Relaxed structures: P63/mmc Re(0001) on Fdd2 PdF4(100)

4 cells of Re(0001) on 1 of PdF4(100), with [11-20] along [01-1]; the film is strained by +1.5% and −1.0% in the plane and −0.1% along its normal. The learned potential PET-MAD placed the film on the substrate, for up to three pairs of terminations. DFT then relaxed up to 6 Å on each side of the interface, with the rest of the substrate held and the rest of the film rigid, and the same atoms of each slab alone.

The interface (F40Pd10Re24), relaxed in r2SCAN+rVV10:
74
Lattice="5.4834 0 0 2.6379 4.8072 0 0 0 50.4" pbc="T T F"
F 3.426 1.442 7.214
F 4.721 3.71 7.555
Pd 4.273 2.283 8.621
F 2.721 3.004 9.293
F 4.053 0.612 9.718
F 1.327 0.597 9.877
F 5.388 3.046 10.072
Pd 2.699 0.015 10.971
F 2.749 1.612 11.899
F 6.821 4.039 12.078
F 5.502 1.573 12.231
F 4.069 4.036 12.22
Pd 5.441 0.071 13.292
F 4.078 0.738 14.354
F 2.622 3.173 14.352
F 1.303 0.769 14.506
F 5.397 3.142 14.505
Pd 6.76 2.475 15.567
F 2.759 1.631 16.627
F 6.831 3.991 16.628
F 5.501 1.631 16.781
F 4.09 3.991 16.78
Pd 4.018 2.475 17.842
F 4.045 0.769 18.902
F 2.655 3.142 18.904
F 1.336 0.738 19.055
F 5.364 3.173 19.056
Pd 2.699 0.071 20.117
F 2.771 1.587 21.178
F 6.82 4.035 21.177
F 5.512 1.587 21.33
F 4.078 4.035 21.331
Pd 5.441 0.071 22.392
F 4.078 0.738 23.453
F 2.622 3.173 23.452
F 1.303 0.769 23.606
F 5.397 3.142 23.605
Pd 6.757 2.473 24.66
F 2.741 1.621 25.734
F 6.821 3.985 25.716
F 5.51 1.643 25.906
F 4.08 4.032 25.972
Pd 4.009 2.456 26.948
F 3.976 0.772 28.02
F 2.621 3.098 27.999
F 5.332 3.208 28.163
Pd 2.468 0.116 29.121
F 2.279 1.784 30.197
F 3.598 4.194 30.198
F 5.014 1.744 30.258
Re 5.032 1.784 32.141
Re 2.28 1.773 32.232
Re 3.601 4.191 32.233
Re 6.338 4.192 32.298
Re 0.922 0.982 34.356
Re 3.668 0.992 34.353
Re 2.25 3.376 34.369
Re 4.974 3.384 34.357
Re 2.267 1.775 36.658
Re 5.01 1.78 36.661
Re 3.588 4.184 36.654
Re 6.328 4.186 36.655
Re 0.901 0.973 38.812
Re 3.642 0.973 38.812
Re 2.22 3.377 38.812
Re 4.961 3.377 38.812
Re 2.264 1.781 41.071
Re 5.006 1.781 41.071
Re 3.583 4.184 41.071
Re 6.325 4.184 41.071
Re 0.898 0.973 43.182
Re 3.64 0.973 43.182
Re 2.217 3.376 43.182
Re 4.959 3.376 43.182

The strained slab of P63/mmc Re(0001) alone (Re24), relaxed in r2SCAN+rVV10:
24
Lattice="5.4834 0 0 2.6379 4.8072 0 0 0 24" pbc="T T F"
Re 2.239 1.809 6.558
Re 4.981 1.809 6.558
Re 3.558 4.213 6.558
Re 6.299 4.213 6.558
Re 0.882 1.006 8.639
Re 3.623 1.006 8.639
Re 2.201 3.409 8.639
Re 4.942 3.409 8.639
Re 2.226 1.801 10.955
Re 4.968 1.801 10.955
Re 3.545 4.205 10.955
Re 6.287 4.205 10.955
Re 0.867 0.997 13.103
Re 3.609 0.997 13.103
Re 2.186 3.401 13.103
Re 4.928 3.401 13.103
Re 2.231 1.805 15.361
Re 4.973 1.805 15.361
Re 3.55 4.208 15.361
Re 6.292 4.208 15.361
Re 0.865 0.997 17.473
Re 3.606 0.997 17.473
Re 2.184 3.4 17.473
Re 4.925 3.4 17.473
